Relaxed crystal structures

TlAs4O6Br (P6/mmm), relaxed in rev-vdW-DF2:
{"group": "P6/mmm", "cell": {"a": 5.315, "c": 9.078}, "sites": [["Tl", "1a", 0, 0, 0], ["As", "4h", "1/3", "2/3", 0.2969], ["O", "6i", 0.5, 0, 0.1878], ["Br", "1b", 0, 0, 0.5]]}

KAs4O6Cl (P6/mmm), relaxed in rev-vdW-DF2:
{"group": "P6/mmm", "cell": {"a": 5.288, "c": 8.841}, "sites": [["K", "1a", 0, 0, 0], ["As", "4h", "1/3", "2/3", 0.295], ["O", "6i", 0.5, 0, 0.1825], ["Cl", "1b", 0, 0, 0.5]]}

CsSb4O6Cl (P6/mmm), relaxed in rev-vdW-DF2:
{"group": "P6/mmm", "cell": {"a": 5.791, "c": 9.615}, "sites": [["Cs", "1a", 0, 0, 0], ["Sb", "4h", "1/3", "2/3", 0.2974], ["O", "6i", 0.5, 0, 0.185], ["Cl", "1b", 0, 0, 0.5]]}

CsSb4O6I (P6/mmm), relaxed in rev-vdW-DF2:
{"group": "P6/mmm", "cell": {"a": 5.828, "c": 9.7}, "sites": [["Cs", "1a", 0, 0, 0], ["Sb", "4h", "1/3", "2/3", 0.2927], ["O", "6i", 0.5, 0, 0.1819], ["I", "1b", 0, 0, 0.5]]}

KAs4O6I (P6/mmm), relaxed in rev-vdW-DF2:
{"group": "P6/mmm", "cell": {"a": 5.325, "c": 9.117}, "sites": [["K", "1a", 0, 0, 0], ["As", "4h", "1/3", "2/3", 0.2854], ["O", "6i", 0.5, 0, 0.1766], ["I", "1b", 0, 0, 0.5]]}

KP4O6Cl (P6/mmm), relaxed in rev-vdW-DF2:
{"group": "P6/mmm", "cell": {"a": 4.946, "c": 8.641}, "sites": [["K", "1a", 0, 0, 0], ["P", "4h", "1/3", "2/3", 0.2962], ["O", "6i", 0.5, 0, 0.1923], ["Cl", "1b", 0, 0, 0.5]]}

BaAs4O6S (P6/mmm), relaxed in rev-vdW-DF2:
{"group": "P6/mmm", "cell": {"a": 5.225, "c": 8.341}, "sites": [["Ba", "1a", 0, 0, 0], ["As", "4h", "1/3", "2/3", 0.3047], ["O", "6i", 0.5, 0, 0.1769], ["S", "1b", 0, 0, 0.5]]}
